Relaxed structures from a DFT study of Co on Si's site in SiC (P63mc)

They can include metastable forms and reference structures, such as a clean host or a free molecule. Learned potentials proposed many of the starting structures, and made any amorphous part.

A periodic cell (C200CoSi199, charge -2, net moment 3 μB), relaxed in r2SCAN:
400
Lattice="15.3894 0 0 -7.6947 13.3276 0 0 0 20.1543" pbc="T T T"
Si 0 0.001 0.004
Si 3.077 -0.001 0.001
Si 6.155 0 0.001
Si 9.234 0 0.001
Si 12.312 -0.001 0.001
Si -1.538 2.666 0.005
Si 1.538 2.666 0.005
Si 4.617 2.667 0.001
Si 7.694 2.667 0.001
Si 10.772 2.667 0.001
Si -3.077 5.331 0.004
Si 0 5.33 0.005
Si 3.077 5.331 0.004
Si 6.155 5.331 0.002
Si 9.234 5.331 0.002
Si -4.617 7.997 0.002
Si -1.54 7.996 0.001
Si 1.54 7.996 0.001
Si 4.617 7.997 0.002
Si 7.694 7.997 0.002
Si -6.156 10.662 0.002
Si -3.079 10.662 0.001
Si 0 10.662 0.001
Si 3.078 10.662 0.001
Si 6.156 10.662 0.002
C 0 0 1.888
C 6.156 0 1.887
C 9.233 0 1.887
C -1.54 2.665 1.887
C 1.54 2.665 1.887
C 4.619 2.667 1.883
C 7.694 2.666 1.887
C 10.77 2.667 1.883
C -3.078 5.331 1.888
C 0 5.332 1.887
C 3.077 5.331 1.888
C 6.156 5.331 1.889
C 9.233 5.331 1.889
C -4.617 7.997 1.889
C -1.541 7.998 1.883
C 1.541 7.998 1.883
C 4.617 7.997 1.889
C 7.694 7.997 1.889
C -6.156 10.662 1.889
C -3.078 10.662 1.887
C 0 10.662 1.887
C 3.078 10.662 1.887
C 6.156 10.662 1.889
C -4.617 13.325 1.883
C 4.616 13.325 1.883
Si 0 1.779 2.533
Si 3.08 1.776 2.521
Si 6.155 1.778 2.522
Si 9.234 1.778 2.522
Si 12.308 1.776 2.521
Si -1.537 4.442 2.533
Si 1.537 4.442 2.533
Si 4.614 4.442 2.524
Si 7.694 4.443 2.523
Si 10.775 4.442 2.524
Si -3.076 7.107 2.524
Si 0 7.112 2.521
Si 3.076 7.107 2.524
Si 6.155 7.108 2.523
Si 9.234 7.108 2.523
Si -4.617 9.774 2.523
Si -1.539 9.773 2.522
Si 1.539 9.773 2.522
Si 4.616 9.774 2.523
Si 7.694 9.775 2.523
Si -6.156 12.442 2.524
Si -3.079 12.44 2.522
Si 0 12.439 2.521
Si 3.079 12.44 2.522
Si 6.156 12.442 2.524
C 0 1.778 4.415
C 3.088 1.771 4.396
C 6.158 1.777 4.413
C 9.231 1.777 4.413
C 12.301 1.771 4.396
C -1.539 4.443 4.415
C 1.538 4.443 4.415
C 4.616 4.442 4.415
C 7.694 4.443 4.416
C 10.773 4.442 4.415
C -3.078 7.108 4.415
C 0 7.12 4.396
C 3.077 7.108 4.415
C 6.155 7.108 4.416
C 9.234 7.108 4.416
C -4.617 9.774 4.416
C -1.54 9.776 4.413
C 1.54 9.776 4.413
C 4.617 9.774 4.416
C 7.694 9.774 4.416
C -6.156 12.44 4.415
C -3.077 12.438 4.413
C 0 12.439 4.413
C 3.076 12.438 4.413
C 6.155 12.44 4.415
Si 0 0.011 5.048
Si 3.079 0.005 5.043
Si 6.155 0 5.039
Si 9.234 0 5.039
Si 12.31 0.005 5.043
Si 4.613 2.662 5.043
Si 7.694 2.664 5.041
Si 10.776 2.662 5.043
Si -3.069 5.326 5.048
Si 3.068 5.326 5.048
Si 6.152 5.329 5.042
Si 9.236 5.329 5.042
Si -4.613 7.995 5.042
Si -1.534 7.996 5.043
Si 1.534 7.996 5.043
Si 4.613 7.995 5.042
Si 7.694 7.997 5.041
Si -6.155 10.666 5.042
Si -3.077 10.663 5.041
Si 0 10.662 5.039
Si 3.076 10.663 5.041
Si 6.155 10.666 5.042
Si 1.543 2.663 5.067
Si 13.846 2.663 5.067
Si 0 5.337 5.067
C 0 0 6.929
C 6.157 -0.001 6.927
C 9.232 -0.001 6.927
C 1.634 2.611 6.89
C 13.755 2.611 6.89
C 4.637 2.667 6.929
C 7.694 2.667 6.928
C 10.751 2.667 6.929
C -3.078 5.331 6.929
C 3.078 5.331 6.929
C 6.157 5.333 6.929
C 9.232 5.333 6.929
C 0 5.441 6.89
C -1.551 8.014 6.929
C 1.55 8.014 6.929
C 4.618 7.997 6.929
C 7.694 7.997 6.928
C 10.771 7.997 6.929
C -3.079 10.662 6.928
C 0 10.664 6.927
C 3.079 10.662 6.928
C 6.156 10.661 6.929
C 9.233 10.661 6.929
C -4.608 13.309 6.929
C 4.607 13.309 6.929
Si 1.544 0.913 7.547
Si 13.845 0.913 7.547
Si 3.06 3.537 7.547
Si 12.329 3.537 7.547
Si -1.516 6.213 7.547
Si 1.515 6.213 7.547
Si 4.613 0.891 7.553
Si 7.694 0.889 7.555
Si 10.776 0.891 7.553
Co 0 3.554 7.566
Si 6.157 3.552 7.556
Si 9.232 3.552 7.556
Si 4.607 6.214 7.556
Si 7.694 6.219 7.557
Si 10.782 6.214 7.556
Si -3.076 8.888 7.556
Si 0 8.881 7.553
Si 3.076 8.888 7.556
Si 6.155 8.886 7.557
Si 9.234 8.886 7.557
Si -4.614 11.551 7.556
Si -1.54 11.551 7.555
Si 1.539 11.551 7.555
Si 4.614 11.551 7.556
Si 7.694 11.562 7.556
C 1.541 0.89 9.454
C 4.617 0.888 9.453
C 7.694 0.889 9.453
C 10.772 0.888 9.453
C 13.848 0.89 9.454
C 3.078 3.552 9.454
C 6.156 3.554 9.455
C 9.233 3.554 9.455
C 12.311 3.552 9.454
C -1.537 6.221 9.454
C 1.537 6.221 9.454
C 4.616 6.219 9.454
C 7.694 6.22 9.454
C 10.773 6.219 9.454
C -3.078 8.886 9.455
C 0 8.886 9.453
C 3.078 8.886 9.455
C 6.156 8.885 9.454
C 9.233 8.885 9.454
C -4.616 11.55 9.455
C -1.539 11.551 9.453
C 1.539 11.551 9.453
C 4.616 11.55 9.455
C 7.694 11.552 9.454
C 0 3.554 9.582
Si 0 0.012 10.066
Si 3.07 0.007 10.071
Si 6.153 0.002 10.072
Si 9.236 0.002 10.072
Si 12.319 0.007 10.071
Si -1.516 2.679 10.074
Si 1.515 2.679 10.074
Si 4.607 2.669 10.071
Si 7.694 2.667 10.073
Si 10.782 2.669 10.071
Si -3.068 5.325 10.066
Si 0 5.304 10.074
Si 3.067 5.325 10.066
Si 6.153 5.331 10.072
Si 9.236 5.331 10.072
Si -4.615 7.995 10.072
Si -1.537 7.987 10.071
Si 1.537 7.987 10.071
Si 4.614 7.995 10.072
Si 7.694 7.997 10.073
Si -6.157 10.665 10.072
Si -3.079 10.662 10.073
Si 0 10.659 10.072
Si 3.079 10.662 10.073
Si 6.156 10.665 10.072
C 0 0.001 11.966
C 3.08 -0.001 11.968
C 6.156 0 11.966
C 9.233 0 11.966
C 12.309 -0.001 11.968
C 1.552 2.658 11.987
C 4.618 2.664 11.968
C 7.694 2.665 11.967
C 10.771 2.664 11.968
C 13.837 2.658 11.987
C -3.077 5.331 11.966
C 0 5.346 11.987
C 3.077 5.331 11.966
C 6.155 5.331 11.966
C 9.234 5.331 11.966
C -4.617 7.997 11.966
C -1.539 7.999 11.968
C 1.538 7.999 11.968
C 4.616 7.997 11.966
C 7.694 7.997 11.966
C -6.156 10.663 11.966
C -3.078 10.663 11.967
C 0 10.663 11.966
C 3.077 10.663 11.967
C 6.155 10.663 11.966
Si 0 1.783 12.593
Si 3.078 1.777 12.601
Si 6.154 1.778 12.593
Si 9.235 1.778 12.593
Si 12.311 1.777 12.601
Si -1.534 4.44 12.593
Si 1.534 4.44 12.593
Si 4.613 4.442 12.592
Si 7.694 4.443 12.593
Si 10.776 4.442 12.592
Si -3.075 7.105 12.592
Si 0 7.108 12.601
Si 3.075 7.105 12.592
Si 6.154 7.108 12.593
Si 9.234 7.108 12.593
Si -4.617 9.774 12.593
Si -1.539 9.772 12.593
Si 1.539 9.772 12.593
Si 4.616 9.774 12.593
Si 7.694 9.775 12.593
Si -6.157 12.443 12.592
Si -3.08 12.44 12.593
Si 0 12.439 12.593
Si 3.079 12.44 12.593
Si 6.157 12.443 12.592
C 0 1.776 14.497
C 3.083 1.774 14.501
C 6.156 1.777 14.493
C 9.232 1.777 14.493
C 12.306 1.774 14.501
C -1.54 4.443 14.497
C 1.54 4.443 14.497
C 4.617 4.442 14.493
C 7.694 4.443 14.492
C 10.772 4.442 14.493
C -3.078 7.109 14.493
C 0 7.114 14.501
C 3.077 7.109 14.493
C 6.155 7.108 14.492
C 9.233 7.108 14.492
C -4.617 9.774 14.492
C -1.539 9.775 14.493
C 1.539 9.775 14.493
C 4.616 9.774 14.492
C 7.694 9.774 14.492
C -6.156 12.44 14.493
C -3.077 12.439 14.493
C 0 12.439 14.492
C 3.077 12.439 14.493
C 6.155 12.44 14.493
Si 0 0.002 15.114
Si 3.079 0 15.116
Si 6.156 0 15.113
Si 9.233 0 15.113
Si 12.31 0 15.116
Si -1.54 2.665 15.114
Si 1.539 2.665 15.114
Si 4.617 2.665 15.116
Si 7.694 2.665 15.113
Si 10.772 2.665 15.116
Si -3.077 5.33 15.114
Si 0 5.332 15.114
Si 3.076 5.33 15.114
Si 6.155 5.331 15.113
Si 9.234 5.331 15.113
Si -4.616 7.996 15.113
Si -1.539 7.998 15.116
Si 1.538 7.998 15.116
Si 4.616 7.996 15.113
Si 7.694 7.997 15.113
Si -6.156 10.663 15.113
Si -3.078 10.663 15.113
Si 0 10.662 15.113
Si 3.077 10.663 15.113
Si 6.155 10.663 15.113
C 0 -0.001 17.005
C 3.078 -0.001 17.006
C 6.156 0 17.004
C 9.233 0 17.004
C 12.311 -0.001 17.006
C -1.54 2.666 17.006
C 1.539 2.666 17.006
C 4.618 2.666 17.006
C 7.694 2.666 17.004
C 10.771 2.666 17.006
C -3.079 5.332 17.005
C 0 5.332 17.006
C 3.078 5.332 17.005
C 6.156 5.332 17.004
C 9.233 5.332 17.004
C -4.618 7.997 17.004
C -1.54 7.997 17.006
C 1.54 7.997 17.006
C 4.617 7.997 17.004
C 7.694 7.997 17.004
C -6.156 10.662 17.004
C -3.078 10.662 17.004
C 0 10.662 17.004
C 3.078 10.662 17.004
C 6.156 10.662 17.004
Si 1.538 0.889 17.636
Si 4.616 0.889 17.635
Si 7.694 0.889 17.635
Si 10.773 0.889 17.635
Si 13.851 0.889 17.636
Si 0 3.554 17.637
Si 3.077 3.554 17.636
Si 6.156 3.555 17.635
Si 9.233 3.555 17.635
Si 12.312 3.554 17.636
Si -1.539 6.219 17.636
Si 1.539 6.219 17.636
Si 4.616 6.22 17.636
Si 7.694 6.22 17.635
Si 10.773 6.22 17.636
Si -3.079 8.885 17.635
Si 0 8.885 17.635
Si 3.078 8.885 17.635
Si 6.156 8.885 17.635
Si 9.233 8.885 17.635
Si -4.617 11.55 17.635
Si -1.539 11.551 17.635
Si 1.539 11.551 17.635
Si 4.617 11.55 17.635
Si 7.694 11.551 17.636
C 1.539 0.888 19.53
C 4.617 0.889 19.53
C 7.694 0.889 19.53
C 10.772 0.889 19.53
C 13.85 0.888 19.53
C 0 3.554 19.53
C 3.078 3.554 19.53
C 6.156 3.555 19.529
C 9.232 3.555 19.529
C 12.311 3.554 19.53
C -1.539 6.22 19.53
C 1.539 6.22 19.53
C 4.617 6.22 19.531
C 7.694 6.22 19.531
C 10.772 6.22 19.531
C -3.08 8.886 19.529
C 0 8.885 19.53
C 3.079 8.886 19.529
C 6.156 8.885 19.531
C 9.233 8.885 19.531
C -4.617 11.549 19.529
C 4.617 11.549 19.529
C -1.54 11.551 19.53
C 1.539 11.551 19.53
C 7.694 11.55 19.531

A periodic cell (C200CoSi199, net moment 1 μB), relaxed in HSEsol:
400
Lattice="15.3109 0 0 -7.6554 13.2596 0 0 0 20.0429" pbc="T T T"
Si 6.124 0 -0.001
Si 9.186 0 -0.001
Si 7.655 2.652 -0.001
Si 6.124 5.305 -0.001
Si 9.186 5.305 -0.001
Si -4.594 7.956 -0.001
Si 4.593 7.956 -0.001
Si 7.655 7.956 -0.001
Si -6.125 10.608 -0.001
Si -3.063 10.608 -0.001
Si -0.001 10.608 -0.001
Si 3.062 10.608 -0.001
Si 6.124 10.608 -0.001
C 3.062 -0.001 1.876
C 6.124 0 1.88
C 9.186 0 1.879
C 12.248 -0.001 1.876
C -1.533 2.652 1.871
C 1.531 2.652 1.871
C 4.594 2.653 1.876
C 7.655 2.652 1.879
C 10.716 2.653 1.876
C -0.001 5.305 1.871
C 3.064 5.305 1.874
C 6.124 5.304 1.879
C 9.186 5.305 1.879
C 12.246 5.306 1.874
C -4.594 7.956 1.879
C -1.533 7.957 1.876
C 1.532 7.957 1.876
C 4.593 7.956 1.879
C 7.655 7.956 1.879
C -6.125 10.608 1.879
C -3.063 10.608 1.879
C -0.001 10.608 1.88
C 3.062 10.608 1.879
C 6.124 10.608 1.879
C 7.655 13.257 1.874
Si -0.001 1.766 2.493
Si 3.063 1.768 2.498
Si 6.123 1.769 2.505
Si 9.186 1.769 2.505
Si 12.247 1.768 2.498
Si -1.534 4.422 2.493
Si 1.533 4.422 2.493
Si 4.593 4.421 2.503
Si 7.655 4.42 2.505
Si 10.717 4.421 2.503
Si -3.063 7.072 2.503
Si -0.001 7.074 2.498
Si 3.062 7.072 2.503
Si 6.124 7.072 2.505
Si 9.186 7.072 2.505
Si -4.594 9.724 2.505
Si -1.532 9.724 2.505
Si 1.531 9.724 2.505
Si 4.593 9.724 2.505
Si 7.655 9.724 2.505
Si -6.125 12.376 2.503
Si -3.063 12.376 2.505
Si -0.001 12.376 2.506
Si 3.062 12.376 2.505
Si 6.124 12.376 2.503
C -0.001 1.765 4.374
C 3.062 1.768 4.382
C 6.123 1.769 4.392
C 9.187 1.769 4.392
C 12.247 1.768 4.381
C -1.535 4.422 4.374
C 1.533 4.422 4.374
C 4.592 4.421 4.39
C 7.655 4.42 4.391
C 10.717 4.421 4.39
C -3.063 7.072 4.39
C -0.001 7.073 4.381
C 3.062 7.072 4.39
C 6.124 7.072 4.391
C 9.186 7.072 4.391
C -4.594 9.724 4.391
C -1.532 9.723 4.392
C 1.531 9.723 4.392
C 4.593 9.724 4.391
C 7.655 9.724 4.391
C -6.126 12.376 4.39
C -3.064 12.377 4.392
C -0.001 12.376 4.392
C 3.063 12.377 4.392
C 6.124 12.376 4.39
Si -0.001 0.002 5.006
Si 3.059 0.003 5.007
Si 6.123 0.001 5.011
Si 9.187 0.001 5.01
Si 12.25 0.003 5.007
Si -1.525 2.657 4.985
Si 1.523 2.657 4.986
Si 4.589 2.653 5.007
Si 7.655 2.653 5.009
Si 10.721 2.653 5.007
Si -3.062 5.304 5.006
Si -0.001 5.296 4.986
Si 3.06 5.304 5.007
Si 6.124 5.304 5.01
Si 9.186 5.304 5.01
Si -4.594 7.956 5.01
Si -1.53 7.953 5.007
Si 1.529 7.953 5.007
Si 4.593 7.956 5.01
Si 7.655 7.956 5.01
Si -6.125 10.608 5.01
Si -3.063 10.608 5.009
Si -0.001 10.607 5.01
Si 3.062 10.608 5.009
Si 6.124 10.608 5.01
C 3.057 0.007 6.889
C 6.122 0.001 6.89
C 9.187 0.001 6.89
C 12.252 0.007 6.889
C 1.532 2.652 6.852
C 4.585 2.653 6.889
C 7.655 2.652 6.889
C 10.725 2.652 6.889
C 13.778 2.652 6.851
C -0.001 5.306 6.852
C 3.066 5.307 6.888
C 6.124 5.305 6.89
C 9.186 5.305 6.89
C 12.244 5.307 6.888
C -1.528 7.949 6.889
C 1.527 7.949 6.889
C -4.594 7.956 6.89
C 4.593 7.956 6.89
C 7.655 7.956 6.89
C -6.125 10.608 6.89
C -3.062 10.608 6.889
C -0.001 10.606 6.89
C 3.061 10.608 6.889
C 6.124 10.608 6.89
C 7.655 13.255 6.888
Si 1.514 0.886 7.527
Si 4.59 0.886 7.519
Si 7.655 0.884 7.517
Si 10.72 0.886 7.519
Si 13.795 0.886 7.526
Co -0.001 3.536 7.542
Si 3.052 3.549 7.527
Si 6.121 3.539 7.519
Si 9.188 3.539 7.518
Si 12.258 3.549 7.526
Si -1.538 6.173 7.527
Si 1.537 6.173 7.527
Si 4.595 6.19 7.518
Si 7.655 6.188 7.517
Si 10.715 6.19 7.518
Si -3.064 8.837 7.519
Si -0.001 8.837 7.519
Si 3.062 8.837 7.518
Si 6.124 8.84 7.517
Si 9.186 8.84 7.517
Si -4.597 11.493 7.519
Si -1.531 11.492 7.517
Si 1.53 11.492 7.517
Si 4.596 11.493 7.518
Si 7.655 11.489 7.518
C 1.53 0.886 9.407
C 4.592 0.885 9.403
C 7.655 0.884 9.402
C 10.718 0.885 9.403
C 13.78 0.886 9.407
C 3.06 3.536 9.407
C 6.123 3.536 9.403
C 9.187 3.536 9.402
C 12.25 3.536 9.407
C -1.53 6.187 9.407
C 1.53 6.187 9.407
C 4.592 6.188 9.403
C 7.655 6.188 9.402
C 10.718 6.188 9.403
C -3.062 8.84 9.402
C -0.001 8.84 9.403
C 3.061 8.84 9.402
C 6.124 8.84 9.402
C 9.186 8.84 9.402
C -4.594 11.493 9.403
C -1.532 11.492 9.402
C 1.531 11.492 9.402
C 4.593 11.493 9.402
C 7.655 11.493 9.403
C 0.001 3.536 9.479
Si 0 0.002 10.026
Si 3.061 0.002 10.023
Si 6.124 0.001 10.022
Si 9.186 0.001 10.022
Si 12.249 0.002 10.023
Si -1.523 2.657 10.033
Si 1.523 2.657 10.034
Si 4.591 2.653 10.023
Si 7.655 2.652 10.021
Si 10.719 2.653 10.023
Si -3.061 5.303 10.026
Si 0 5.295 10.034
Si 3.06 5.303 10.026
Si 6.123 5.304 10.022
Si 9.187 5.304 10.022
Si -4.594 7.956 10.022
Si -1.531 7.955 10.023
Si 1.53 7.955 10.023
Si 4.593 7.956 10.022
Si 7.655 7.956 10.021
Si -6.125 10.608 10.022
Si -3.063 10.608 10.021
Si 0 10.608 10.022
Si 3.062 10.608 10.021
Si 6.124 10.609 10.022
C 0 0 11.904
C 3.063 0 11.903
C 6.124 0 11.901
C 9.186 0 11.901
C 12.247 0 11.902
C 1.538 2.648 11.916
C 13.772 2.648 11.915
C 4.594 2.652 11.903
C 7.655 2.652 11.9
C 10.716 2.652 11.902
C -3.063 5.304 11.904
C 0 5.313 11.916
C 3.062 5.304 11.904
C 6.124 5.304 11.901
C 9.186 5.304 11.901
C -4.594 7.956 11.901
C -1.532 7.957 11.902
C 1.531 7.957 11.902
C 4.593 7.956 11.901
C 7.655 7.956 11.901
C -6.125 10.608 11.901
C -3.063 10.608 11.9
C 0 10.608 11.901
C 3.062 10.608 11.9
C 6.124 10.608 11.901
Si 0 1.77 12.532
Si 3.064 1.767 12.534
Si 6.124 1.768 12.528
Si 9.186 1.768 12.528
Si 12.246 1.767 12.534
Si -1.53 4.42 12.532
Si 1.53 4.42 12.532
Si 4.593 4.42 12.529
Si 7.655 4.42 12.527
Si 10.717 4.42 12.529
Si -3.062 7.072 12.529
Si 0 7.075 12.534
Si 3.061 7.072 12.529
Si 6.124 7.072 12.527
Si 9.186 7.072 12.527
Si -4.594 9.724 12.527
Si -1.532 9.724 12.528
Si 1.531 9.724 12.528
Si 4.593 9.724 12.527
Si 7.655 9.724 12.527
Si -6.124 12.376 12.529
Si -3.063 12.376 12.528
Si 0 12.376 12.527
Si 3.062 12.376 12.528
Si 6.124 12.376 12.529
C 0 1.768 14.417
C 3.065 1.767 14.418
C 6.125 1.768 14.413
C 9.185 1.768 14.413
C 12.245 1.767 14.418
C -1.532 4.421 14.417
C 1.531 4.421 14.417
C 4.593 4.42 14.414
C 7.655 4.42 14.413
C 10.717 4.42 14.414
C -3.063 7.073 14.414
C -0.001 7.076 14.418
C 3.062 7.073 14.414
C 6.124 7.072 14.413
C 9.186 7.072 14.413
C -4.594 9.724 14.413
C -1.532 9.725 14.413
C 1.531 9.725 14.413
C 4.593 9.724 14.413
C 7.655 9.724 14.413
C -6.124 12.376 14.414
C -3.062 12.376 14.413
C 0 12.376 14.413
C 3.061 12.376 14.413
C 6.123 12.376 14.414
Si 0 0 15.032
Si 3.063 0 15.033
Si 6.124 0 15.032
Si 9.186 0 15.032
Si 12.247 0 15.033
Si -1.533 2.652 15.032
Si 1.532 2.652 15.032
Si 4.594 2.652 15.033
Si 7.655 2.652 15.032
Si 10.716 2.652 15.033
Si -3.063 5.304 15.032
Si 0 5.305 15.032
Si 3.062 5.304 15.032
Si 6.124 5.304 15.031
Si 9.186 5.304 15.031
Si -4.594 7.956 15.031
Si -1.532 7.957 15.033
Si 1.531 7.957 15.033
Si 4.593 7.956 15.031
Si 7.655 7.956 15.031
Si -6.125 10.608 15.031
Si -3.063 10.608 15.032
Si 0 10.608 15.032
Si 3.062 10.608 15.032
Si 6.124 10.608 15.031
C -0.001 -0.001 16.911
C 3.062 -0.001 16.912
C 6.124 0 16.911
C 9.186 0 16.911
C 12.248 -0.001 16.912
C -1.532 2.652 16.912
C 1.531 2.652 16.912
C 4.594 2.652 16.912
C 7.655 2.652 16.911
C 10.716 2.652 16.912
C -3.064 5.305 16.911
C -0.001 5.305 16.912
C 3.062 5.305 16.911
C 6.124 5.304 16.911
C 9.186 5.304 16.911
C -4.594 7.956 16.911
C -1.532 7.957 16.912
C 1.531 7.957 16.912
C 4.593 7.956 16.911
C 7.655 7.956 16.911
C -6.125 10.608 16.911
C -3.063 10.608 16.911
C -0.001 10.608 16.911
C 3.062 10.608 16.911
C 6.124 10.608 16.911
Si 1.531 0.884 17.537
Si 4.593 0.884 17.538
Si 7.655 0.884 17.538
Si 10.717 0.884 17.538
Si 13.779 0.884 17.536
Si -0.001 3.536 17.536
Si 3.062 3.536 17.537
Si 6.124 3.537 17.538
Si 9.185 3.537 17.538
Si 12.248 3.536 17.536
Si -1.532 6.189 17.536
Si 1.531 6.189 17.537
Si 4.593 6.189 17.537
Si 7.655 6.188 17.537
Si 10.716 6.189 17.537
Si -3.063 8.84 17.538
Si -0.001 8.841 17.538
Si 3.062 8.84 17.538
Si 6.124 8.84 17.537
Si 9.186 8.84 17.537
Si -4.594 11.491 17.538
Si -1.532 11.492 17.538
Si 1.531 11.492 17.538
Si 4.593 11.491 17.538
Si 7.655 11.491 17.537
C 1.531 0.883 19.421
C 4.593 0.884 19.423
C 7.655 0.884 19.424
C 10.717 0.884 19.423
C 13.779 0.883 19.421
C -0.001 3.536 19.42
C 3.063 3.537 19.421
C 6.125 3.537 19.423
C 9.185 3.537 19.423
C 12.247 3.537 19.421
C -1.532 6.189 19.421
C 1.531 6.189 19.421
C 4.594 6.189 19.422
C 7.655 6.189 19.423
C 10.716 6.189 19.422
C -3.064 8.841 19.423
C -0.001 8.84 19.423
C 3.062 8.841 19.423
C 6.124 8.84 19.423
C 9.186 8.84 19.423
C -4.594 11.491 19.423
C -1.532 11.492 19.424
C 1.531 11.492 19.424
C 4.593 11.491 19.423
C 7.655 11.491 19.422
Si -0.001 -0.001 20.038
Si 3.062 0 20.04
Si 12.248 0 20.04
Si -1.532 2.652 20.036
Si 1.531 2.652 20.036
Si 4.593 2.653 20.04
Si 10.716 2.653 20.04
Si -3.064 5.305 20.038
Si -0.001 5.305 20.036
Si 3.063 5.305 20.038
Si -1.532 7.957 20.04
Si 1.531 7.957 20.04
